Relaxed point defects in La2ZrS5 (Pnma)

Each is one defect in a periodic cell, named by the atoms that it adds and removes. Nearby atoms may have rearranged, and its site needn't be the most stable one. Unless it was free, the lattice is the bulk crystal's, which may come from another functional.

One S vacancy (La16S39Zr8), relaxed in r2SCAN+rVV10:
63
Lattice="0 8.225 -7.4023 0 8.225 7.4023 11.4969 16.45 0" pbc="T T T"
S 7.981 18.506 -6.365
S 10.663 24.947 -5.028
S 2.394 14.396 -4.866
S 2.263 10.281 -4.704
Zr 11.387 22.6 -4.239
S 5.711 14.418 -4.121
La 7.727 16.471 -4.138
La 7.727 20.542 -4.138
S 5.798 18.506 -3.255
Zr 0.115 10.281 -3.182
La 3.795 12.385 -3.228
La 3.775 16.44 -3.238
S 9.272 22.63 -2.676
S 9.101 18.506 -2.511
S 0.838 4.393 -2.376
S 0.858 7.94 -2.4
S 0.858 12.623 -2.4
S 6.472 12.473 -1.47
S 6.584 16.16 -1.292
S 6.584 20.852 -1.292
S 3.403 10.281 -1.244
S 3.38 18.506 -1.112
S 3.531 14.424 -0.997
S 0.056 10.281 -0.457
Zr 5.889 18.506 -0.509
La 9.521 24.677 -0.491
La 9.521 28.785 -0.491
S 0.051 2.056 -0.424
Zr 5.808 10.281 -0.383
La 9.536 16.422 -0.441
La 9.536 20.591 -0.441
La 1.987 8.248 0.428
La 1.987 12.315 0.428
S 11.45 22.639 0.428
S 11.45 30.824 0.428
La 1.958 4.095 0.479
La 1.958 16.467 0.479
Zr 5.628 14.431 0.553
Zr 5.628 22.581 0.553
S 7.983 18.506 1.044
S 8.129 14.325 1.13
S 8.129 22.687 1.13
S 4.876 8.479 1.345
S 4.876 12.084 1.345
S 4.998 16.772 1.43
S 4.998 20.24 1.43
S 10.663 20.291 2.375
S 10.648 24.968 2.386
S 10.648 28.494 2.386
S 2.394 14.391 2.536
S 2.217 10.281 2.678
La 7.721 16.445 3.206
La 7.721 20.568 3.206
Zr 11.387 22.638 3.164
S 5.711 14.369 3.281
Zr 0.108 10.281 4.236
La 3.775 12.347 4.164
La 3.795 16.403 4.174
S 9.272 22.608 4.726
S 9.064 18.506 4.836
S 0.838 7.944 5.026
S 6.472 16.314 5.932
S 3.531 14.364 6.405
